Relaxed structures: I4/mmm In(101) on P21/m Pt6Si5(001)

13 cells of In(101) on 6 of Pt6Si5(001), with [17-1] along [1-30]; the film is strained by +3.3% and +1.8% in the plane and −4.3% along its normal. The learned potential PET-MAD placed the film on the substrate, for up to three pairs of terminations. DFT then relaxed up to 6 Å on each side of the interface, with the rest of the substrate held and the rest of the film rigid, and the same atoms of each slab alone.

The interface (In65Pt72Si60), relaxed in r2SCAN+rVV10:
197
Lattice="10.5543 6.1741 0 -10.5543 6.1741 0 0 0 40.32" pbc="T T F"
Pt -4.394 4.612 7.149
Pt -0.876 4.612 7.149
Pt 2.643 4.612 7.149
Pt 6.161 4.612 7.149
Pt -0.876 10.786 7.149
Pt 2.643 10.786 7.149
Si -0.875 0.788 7.271
Pt -2.635 2.346 7.314
Pt 0.883 2.346 7.314
Si -7.911 6.962 7.271
Si -4.393 6.962 7.271
Si -0.875 6.962 7.271
Si 2.643 6.962 7.271
Si 6.162 6.962 7.271
Pt -6.153 8.52 7.314
Pt -2.635 8.52 7.314
Pt 0.883 8.52 7.314
Pt 4.401 8.52 7.314
Si -6.154 4.36 8.687
Si -2.636 4.36 8.687
Si 0.882 4.36 8.687
Si 4.401 4.36 8.687
Si -2.636 10.534 8.687
Si 0.882 10.534 8.687
Si -2.639 1.571 9.522
Si 0.88 1.571 9.522
Si -6.157 7.745 9.522
Si -2.639 7.745 9.522
Si 0.879 7.745 9.522
Si 4.398 7.745 9.522
Pt -7.918 5.979 9.612
Pt -4.4 5.979 9.612
Pt -0.882 5.979 9.612
Pt 2.637 5.979 9.612
Pt 6.155 5.979 9.612
Pt 9.673 5.979 9.612
Pt -6.157 4.264 11.121
Pt -2.639 4.264 11.121
Pt 0.879 4.264 11.121
Pt 4.397 4.264 11.121
Pt -2.639 10.438 11.121
Pt 0.879 10.438 11.121
Pt -0.881 1.985 11.195
Pt 2.637 1.985 11.195
Pt -4.399 8.159 11.195
Pt -0.881 8.159 11.195
Pt 2.637 8.159 11.195
Pt 6.155 8.159 11.195
Si -7.916 5.726 12.043
Si -4.398 5.726 12.043
Si -0.879 5.726 12.043
Si 2.639 5.726 12.043
Si 6.157 5.726 12.043
Si 9.675 5.726 12.043
Si -2.639 2.625 12.902
Si 0.88 2.625 12.902
Si 4.398 2.625 12.902
Si -2.639 8.799 12.902
Si 0.879 8.799 12.902
Si 4.398 8.799 12.902
Pt -0.88 1.218 13.915
Pt -6.157 4.956 13.866
Pt -2.639 4.956 13.866
Pt 0.879 4.956 13.866
Pt 4.398 4.956 13.866
Pt 7.916 4.956 13.866
Pt -7.916 7.393 13.915
Pt -4.398 7.393 13.915
Pt -0.879 7.393 13.915
Pt 2.639 7.393 13.915
Pt 6.157 7.393 13.915
Pt 0.88 11.13 13.866
Si -4.398 3.55 14.88
Si -0.88 3.55 14.88
Si 2.639 3.55 14.88
Si -4.398 9.724 14.88
Si -0.879 9.724 14.88
Si 2.639 9.724 14.88
Si -9.675 6.623 15.738
Si -6.157 6.623 15.738
Si -2.639 6.623 15.738
Si 0.879 6.623 15.738
Si 4.398 6.623 15.738
Si 7.916 6.623 15.738
Pt -6.153 4.207 16.573
Pt -2.628 4.21 16.578
Pt 0.875 4.213 16.584
Pt 4.398 4.207 16.583
Pt -2.645 10.381 16.579
Pt 0.883 10.387 16.575
Pt -0.875 1.905 16.655
Pt 2.639 1.908 16.663
Pt -4.402 8.078 16.656
Pt -0.873 8.075 16.653
Pt 2.638 8.073 16.662
Pt 6.151 8.073 16.651
Si 2.637 4.422 18.216
Si -4.396 4.472 18.189
Si -0.878 4.476 18.212
Si 6.151 4.47 18.209
Pt -9.671 6.41 18.206
Pt -6.158 6.399 18.205
Pt -2.646 6.409 18.197
Pt 0.887 6.386 18.231
Pt 4.387 6.381 18.225
Pt 7.921 6.412 18.19
Si 2.644 10.618 18.19
Si -0.878 10.652 18.189
Si -0.886 1.784 19.071
Si 2.64 1.757 19.093
Si -4.392 7.949 19.075
Si -0.876 7.947 19.057
Si 2.643 7.919 19.091
Si 6.158 7.939 19.054
Si -6.163 5.229 20.313
Si -2.632 5.23 20.299
Si 7.9 5.23 20.282
Si 0.906 11.41 20.3
Si 0.915 5.229 20.373
Si 4.36 5.228 20.373
Pt -4.392 3.697 20.489
Pt -0.881 3.712 20.521
Pt 2.635 3.675 20.546
Pt 6.155 3.704 20.52
Pt -0.875 9.887 20.494
Pt 2.643 9.863 20.502
Pt 0.852 1.36 20.795
Pt -6.137 7.529 20.787
Pt -2.603 7.536 20.774
Pt 0.848 7.547 20.798
Pt 4.441 7.548 20.788
Pt 7.896 7.529 20.776
In 9.622 6.114 22.518
In -4.319 6.137 22.584
In -0.848 6.182 22.574
In 6.13 6.176 22.566
In -7.915 6.454 22.622
In 2.646 6.973 22.808
In -2.434 9.334 22.795
In 0.869 9.527 22.766
In 4.357 9.522 22.799
In -2.881 3.1 22.854
In 0.188 2.866 22.979
In -5.465 9.035 22.971
In 2.639 4.218 23.389
In -4.606 4.262 25.266
In -7.841 5.174 25.315
In -2.157 6.417 25.326
In 0.907 5.562 25.449
In 10.002 6.01 25.45
In 6.819 6.969 25.362
In -5.262 7.421 25.511
In 3.728 7.928 25.523
In 2.009 2.15 25.55
In -1.4 3.115 25.563
In 4.631 4.657 25.581
In 0.538 8.844 25.571
In -2.777 9.819 25.599
In -1.62 1.33 28.08
In 4.063 2.755 28.08
In 0.815 3.704 28.08
In -2.432 4.654 28.08
In 6.498 5.129 28.08
In -5.68 5.604 28.08
In 3.251 6.079 28.08
In -8.927 6.554 28.08
In 0.004 7.029 28.08
In -3.244 7.979 28.08
In 5.687 8.454 28.08
In 2.439 9.404 28.08
In -0.808 10.354 28.08
In 0.292 1.799 30.605
In -2.955 2.749 30.605
In -6.203 3.699 30.605
In 2.728 4.174 30.605
In -0.52 5.124 30.605
In 8.411 5.599 30.605
In -3.767 6.074 30.605
In 5.163 6.549 30.605
In -7.015 7.024 30.605
In 1.916 7.498 30.605
In -1.331 8.448 30.605
In -4.579 9.398 30.605
In 1.104 10.823 30.605
In 2.206 2.258 33.241
In -1.041 3.208 33.241
In -4.288 4.158 33.241
In 4.642 4.633 33.241
In -7.536 5.107 33.241
In 1.395 5.582 33.241
In 10.325 6.057 33.241
In -1.853 6.532 33.241
In 7.078 7.007 33.241
In -5.1 7.482 33.241
In 3.83 7.957 33.241
In 0.583 8.907 33.241
In -2.665 9.857 33.241

The strained slab of I4/mmm In(101) alone (In65), relaxed in r2SCAN+rVV10:
65
Lattice="10.5543 6.1741 0 -10.5543 6.1741 0 0 0 24" pbc="T T F"
In 0.125 1.782 6.841
In -3.119 2.733 6.841
In 2.569 4.16 6.848
In -0.685 5.105 6.843
In 8.248 5.575 6.849
In -3.939 6.051 6.848
In 5.007 6.529 6.843
In -7.184 7.007 6.847
In -1.495 8.424 6.849
In -4.744 9.375 6.841
In 4.184 9.85 6.847
In 0.936 10.801 6.85
In 1.756 7.476 6.85
In 2.02 2.239 9.479
In -1.224 3.197 9.479
In -4.472 4.143 9.481
In 4.465 4.621 9.479
In -7.714 5.093 9.478
In 1.217 5.56 9.48
In 10.145 6.048 9.48
In -2.038 6.515 9.479
In 6.894 7.001 9.478
In -5.281 7.48 9.482
In 3.65 7.942 9.482
In 0.403 8.887 9.481
In -2.844 9.847 9.481
In -1.756 1.317 11.998
In 3.927 2.742 11.998
In 0.68 3.692 11.998
In -2.568 4.642 11.998
In 6.363 5.117 11.998
In -5.815 5.592 11.998
In 3.115 6.066 11.998
In -9.063 6.541 11.998
In -0.132 7.016 11.998
In -3.38 7.966 11.998
In 5.551 8.441 11.998
In 2.304 9.391 11.998
In -0.944 10.341 11.998
In 0.157 1.787 14.523
In -3.091 2.737 14.523
In 2.592 4.161 14.523
In -0.655 5.111 14.523
In 8.275 5.586 14.523
In -3.903 6.061 14.523
In 5.028 6.536 14.523
In -7.15 7.011 14.523
In 1.78 7.486 14.523
In -1.467 8.436 14.523
In -4.715 9.386 14.523
In 4.216 9.861 14.523
In 0.969 10.81 14.523
In 2.071 2.245 17.159
In -1.177 3.195 17.159
In -4.424 4.145 17.159
In 4.506 4.62 17.159
In -7.672 5.095 17.159
In 1.259 5.57 17.159
In 10.19 6.045 17.159
In -1.988 6.52 17.159
In 6.942 6.995 17.159
In -5.236 7.47 17.159
In 3.695 7.944 17.159
In 0.447 8.894 17.159
In -2.8 9.844 17.159

The interface (In65Pt72Si60), relaxed in r2SCAN+rVV10:
197
Lattice="10.5543 6.1741 0 -10.5543 6.1741 0 0 0 40.32" pbc="T T F"
Si -2.634 3.258 6.915
Si 0.884 3.258 6.915
Si 4.402 3.258 6.915
Si -2.634 9.432 6.915
Si 0.884 9.432 6.915
Si 4.402 9.432 6.915
Si 0.883 0.713 7.485
Pt -7.911 4.916 7.5
Pt -4.393 4.916 7.5
Pt -0.875 4.916 7.5
Pt 2.643 4.916 7.5
Pt 6.161 4.916 7.5
Si -6.153 6.887 7.485
Si -2.635 6.887 7.485
Si 0.883 6.887 7.485
Si 4.402 6.887 7.485
Si 7.92 6.887 7.485
Pt -0.875 11.09 7.5
Pt -0.882 0.927 9.209
Pt -7.918 7.101 9.209
Pt -4.4 7.101 9.209
Pt -0.882 7.101 9.209
Pt 2.637 7.101 9.209
Pt 6.155 7.101 9.209
Pt -2.637 3.326 9.285
Pt 0.881 3.326 9.285
Pt 4.4 3.326 9.285
Pt -2.637 9.5 9.285
Pt 0.882 9.5 9.285
Pt 4.4 9.5 9.285
Si -7.913 4.798 10.048
Si -4.395 4.798 10.048
Si -0.877 4.798 10.048
Si 2.641 4.798 10.048
Si 6.16 4.798 10.048
Si -0.877 10.972 10.048
Si -2.637 1.645 10.947
Si 0.881 1.645 10.947
Si -6.155 7.819 10.947
Si -2.637 7.819 10.947
Si 0.881 7.819 10.947
Si 4.399 7.819 10.947
Pt -6.157 4.007 11.936
Pt -2.639 4.007 11.936
Pt 0.879 4.007 11.936
Pt 4.398 4.007 11.936
Pt -2.639 10.181 11.936
Pt 0.879 10.181 11.936
Pt -7.916 6.444 11.984
Pt -4.398 6.444 11.984
Pt -0.88 6.444 11.984
Pt 2.639 6.444 11.984
Pt 6.157 6.444 11.984
Pt 9.675 6.444 11.984
Si -4.398 2.601 12.949
Si -0.879 2.601 12.949
Si 2.639 2.601 12.949
Si -4.398 8.775 12.949
Si -0.879 8.775 12.949
Si 2.639 8.775 12.949
Si -9.675 5.674 13.808
Si -6.157 5.674 13.808
Si -2.639 5.674 13.808
Si 0.879 5.674 13.808
Si 4.398 5.674 13.808
Si 7.916 5.674 13.808
Pt -2.639 3.282 14.637
Pt 0.879 3.282 14.637
Pt 4.398 3.282 14.637
Pt -2.639 9.457 14.637
Pt 0.88 9.457 14.637
Pt 4.398 9.457 14.637
Pt -0.88 0.954 14.712
Pt -7.916 7.128 14.712
Pt -4.398 7.128 14.712
Pt -0.879 7.128 14.712
Pt 2.639 7.128 14.712
Pt 6.157 7.128 14.712
Si -4.393 3.569 16.279
Si -0.877 3.572 16.288
Si 2.638 3.572 16.287
Pt -6.156 5.431 16.296
Pt -2.635 5.435 16.297
Pt 0.879 5.421 16.302
Pt 4.396 5.442 16.286
Pt 7.914 5.439 16.303
Si -4.4 9.75 16.266
Si -0.878 9.755 16.263
Si 2.636 9.752 16.263
Pt 0.878 11.621 16.291
Si -0.893 0.851 17.102
Si -7.898 7.029 17.093
Si -4.401 7.026 17.082
Si -0.86 7.019 17.097
Si 2.631 7.024 17.091
Si 6.172 7.035 17.091
Pt -0.896 2.747 18.54
Pt 2.675 2.744 18.543
Pt -4.361 2.757 18.526
Si 4.402 4.317 18.543
Pt -4.425 8.927 18.498
Pt -0.864 8.94 18.48
Pt 2.632 8.938 18.487
Si -6.143 4.283 18.607
Si -2.628 4.319 18.592
Si -2.649 10.459 18.639
Si 0.884 10.491 18.577
Si 0.891 4.264 18.716
Pt -6.132 6.62 18.811
Pt -2.628 6.648 18.772
Pt 0.896 6.584 18.804
Pt 4.407 6.645 18.765
Pt 7.897 6.611 18.838
Pt -9.662 6.653 18.783
Pt 2.758 4.92 20.439
Pt 6.066 4.902 20.413
Pt -7.928 4.955 20.391
Pt -4.374 4.97 20.396
Pt -0.833 11.151 20.391
Pt -0.943 4.924 20.451
Si -0.913 1.105 20.628
Si -0.888 7.242 20.65
Si 2.644 7.243 20.633
Si -7.882 7.258 20.591
Si -4.496 7.302 20.629
Si 6.16 7.222 20.655
Pt -2.667 8.774 20.766
Pt 0.875 8.771 20.798
Pt 4.403 8.761 20.825
Pt 0.883 2.619 20.956
Pt -2.686 2.612 21.115
Pt 4.328 2.631 21.256
In 8.006 4.735 22.491
In -6.19 4.789 22.494
In 0.963 5.161 22.483
In 0.879 11.042 22.514
In -2.765 5.064 22.572
In 4.479 5.022 22.683
In -0.808 2.72 23.188
In 2.24 2.088 23.296
In -2.161 7.909 23.321
In 7.165 7.351 23.443
In 4.073 7.94 23.408
In 0.933 7.966 23.379
In -5.284 7.57 23.477
In -9.068 5.963 25.247
In -1.126 10.214 25.397
In -6.027 5.358 25.547
In 0.639 3.974 25.61
In -2.767 4.777 25.59
In 6.291 4.987 25.591
In -1.297 1.03 25.749
In 3.181 5.933 25.656
In 2.331 9.185 25.744
In 3.755 2.747 25.831
In -0.374 6.948 25.826
In 5.768 8.546 25.827
In -3.567 7.994 25.912
In 0.178 1.807 28.299
In -3.069 2.757 28.299
In -6.316 3.707 28.299
In 2.614 4.182 28.299
In -0.633 5.132 28.299
In 8.297 5.607 28.299
In -3.881 6.082 28.299
In 5.05 6.557 28.299
In -7.128 7.032 28.299
In 1.802 7.506 28.299
In -1.445 8.456 28.299
In -4.693 9.406 28.299
In 0.99 10.831 28.299
In 2.091 2.277 30.824
In -1.157 3.227 30.824
In -4.404 4.176 30.824
In 4.527 4.652 30.824
In -7.652 5.126 30.824
In 1.279 5.601 30.824
In 10.21 6.076 30.824
In -1.968 6.551 30.824
In 6.962 7.026 30.824
In -5.216 7.501 30.824
In 3.715 7.976 30.824
In 0.467 8.926 30.824
In -2.78 9.876 30.824
In -1.678 1.311 33.46
In 4.005 2.735 33.46
In 0.758 3.685 33.46
In -2.49 4.635 33.46
In 6.441 5.11 33.46
In -5.737 5.585 33.46
In 3.193 6.06 33.46
In -8.985 6.535 33.46
In -0.054 7.01 33.46
In -3.302 7.96 33.46
In 5.629 8.435 33.46
In 2.382 9.384 33.46
In -0.866 10.334 33.46

The interface (In65Pt72Si60), relaxed in r2SCAN+rVV10:
197
Lattice="10.5543 6.1741 0 -10.5543 6.1741 0 0 0 40.32" pbc="T T F"
Pt -4.389 2.641 6.992
Pt -0.871 2.641 6.992
Pt 2.647 2.641 6.992
Si -6.147 4.181 6.982
Si -2.629 4.181 6.982
Si 0.889 4.181 6.982
Si 4.407 4.181 6.982
Pt -4.389 8.815 6.992
Pt -0.871 8.815 6.992
Pt 2.647 8.815 6.992
Si -2.629 10.355 6.982
Si 0.889 10.355 6.982
Pt -9.669 6.499 7.418
Pt -6.151 6.499 7.418
Pt -2.633 6.499 7.418
Pt 0.885 6.499 7.418
Pt 4.404 6.499 7.418
Pt 7.922 6.499 7.418
Pt -7.915 4.784 8.941
Pt -4.397 4.784 8.941
Pt -0.879 4.784 8.941
Pt 2.639 4.784 8.941
Pt 6.157 4.784 8.941
Pt -0.879 10.958 8.941
Si -0.873 0.949 8.989
Si -7.91 7.123 8.989
Si -4.391 7.123 8.989
Si -0.873 7.123 8.989
Si 2.645 7.123 8.989
Si 6.163 7.123 8.989
Pt -2.634 2.506 9.289
Pt 0.884 2.506 9.289
Pt -6.152 8.681 9.289
Pt -2.634 8.681 9.289
Pt 0.884 8.681 9.289
Pt 4.402 8.681 9.289
Si -6.156 4.447 10.644
Si -2.638 4.447 10.644
Si 0.881 4.447 10.644
Si 4.399 4.447 10.644
Si -2.638 10.621 10.644
Si 0.881 10.621 10.644
Pt -7.917 5.998 11.449
Pt -4.399 5.998 11.449
Pt -0.881 5.998 11.449
Pt 2.637 5.998 11.449
Pt 6.156 5.998 11.449
Pt 9.674 5.998 11.449
Si -2.639 1.69 11.486
Si 0.879 1.69 11.486
Si -6.157 7.864 11.486
Si -2.639 7.864 11.486
Si 0.88 7.864 11.486
Si 4.398 7.864 11.486
Pt -6.157 4.272 13.043
Pt -2.639 4.272 13.043
Pt 0.88 4.272 13.043
Pt 4.398 4.272 13.043
Pt -2.639 10.446 13.043
Pt 0.88 10.446 13.043
Pt -0.879 1.943 13.117
Pt 2.639 1.943 13.117
Pt -4.398 8.117 13.117
Pt -0.879 8.117 13.117
Pt 2.639 8.117 13.117
Pt 6.157 8.117 13.117
Si -7.916 5.726 13.947
Si -4.398 5.726 13.947
Si -0.879 5.726 13.947
Si 2.639 5.726 13.947
Si 6.157 5.726 13.947
Si 9.675 5.726 13.947
Si -2.639 2.625 14.805
Si 0.88 2.625 14.805
Si 4.398 2.625 14.805
Si -2.639 8.799 14.805
Si 0.879 8.799 14.805
Si 4.398 8.799 14.805
Pt -6.185 4.96 15.744
Pt -0.872 1.209 15.769
Pt 4.428 4.945 15.774
Pt -2.619 4.971 15.761
Pt 0.845 4.959 15.817
Pt 7.888 4.961 15.786
Pt -7.92 7.39 15.807
Pt -4.406 7.397 15.812
Pt -0.894 7.408 15.791
Pt 2.639 7.376 15.803
Pt 6.162 7.374 15.785
Pt 0.94 11.119 15.79
Si -4.394 3.501 16.695
Si 2.634 3.505 16.743
Si -0.887 9.713 16.733
Si -0.888 3.624 16.823
Si -4.374 9.762 16.841
Si 2.631 9.745 16.877
Si 4.375 6.586 17.638
Si -9.626 6.544 17.698
Si -6.058 6.595 17.702
Si -2.641 6.588 17.728
Si 7.945 6.574 17.694
Si 0.868 6.57 17.757
Pt -0.825 1.846 18.381
Pt -5.97 4.263 18.39
Pt -2.838 4.289 18.417
Pt 2.705 1.776 18.515
Pt 4.248 4.231 18.473
Pt -0.881 7.93 18.513
Pt 2.606 8.025 18.502
Pt 6.177 7.983 18.465
Pt -4.314 8.067 18.545
Pt 0.609 10.423 18.536
Pt -2.398 10.472 18.548
Pt 1.084 4.301 18.567
Si -0.873 3.786 19.828
Si 2.626 10.308 19.848
Si 6.156 4.186 19.919
Pt 4.531 6.433 20.199
Si 2.724 4.008 20.274
Si -4.471 4.221 20.273
Pt -6.407 6.068 20.431
Pt -9.39 6.233 20.427
Pt 7.502 6.348 20.433
Si -0.93 11.021 20.379
Si -0.594 6.844 20.559
Si -4.136 6.874 20.64
Pt 1.736 6.212 20.741
Si -0.96 1.318 20.75
Pt -2.332 5.219 21.044
Si 5.966 8.129 21.007
Si 3.028 8.224 20.973
Si 2.785 1.741 21.066
In -1.181 9.099 22.2
In -4.298 9.061 22.311
In 0.262 4.66 22.532
In -2.554 2.977 22.821
In 4.115 5.508 22.762
In 1.492 10.877 22.772
In 0.551 1.688 22.945
In 7.55 5.534 23.044
In -5.921 5.72 23.093
In 1.284 7.618 23.174
In -2.753 6.511 23.374
In 4.58 8.778 23.384
In 3.532 2.617 23.559
In -0.323 5.92 25.49
In -1.062 2.744 25.637
In 5.581 4.428 25.608
In -9.168 6.519 25.573
In 3.214 6.793 25.585
In 6.433 7.664 25.61
In -2.592 8.569 25.589
In -3.711 4.763 25.706
In 8.973 5.614 25.651
In 0.456 9.265 25.687
In 3.457 10.291 25.733
In 2.002 3.76 25.769
In -5.741 7.258 25.797
In 0.998 2.069 28.277
In 4.246 3.019 28.277
In -4.685 3.494 28.277
In -1.437 4.444 28.277
In 1.81 5.393 28.277
In -7.12 5.868 28.277
In 5.058 6.343 28.277
In -3.873 6.818 28.277
In 8.305 7.293 28.277
In -0.626 7.768 28.277
In 2.622 8.718 28.277
In -3.061 10.143 28.277
In 0.186 11.092 28.277
In -0.337 0.649 30.802
In -2.772 3.024 30.802
In 0.475 3.974 30.802
In 3.723 4.924 30.802
In -5.208 5.399 30.802
In 6.97 5.874 30.802
In -1.96 6.349 30.802
In 1.287 7.298 30.802
In -7.644 7.773 30.802
In 4.534 8.248 30.802
In -4.396 8.723 30.802
In -1.149 9.673 30.802
In 2.099 10.623 30.802
In -0.858 2.566 33.438
In 2.389 3.515 33.438
In -6.541 3.99 33.438
In 5.637 4.465 33.438
In -3.294 4.94 33.438
In 8.884 5.415 33.438
In -0.046 5.89 33.438
In -8.977 6.365 33.438
In 3.201 6.84 33.438
In -5.729 7.315 33.438
In 6.449 7.79 33.438
In -2.482 8.265 33.438
In 0.766 9.214 33.438
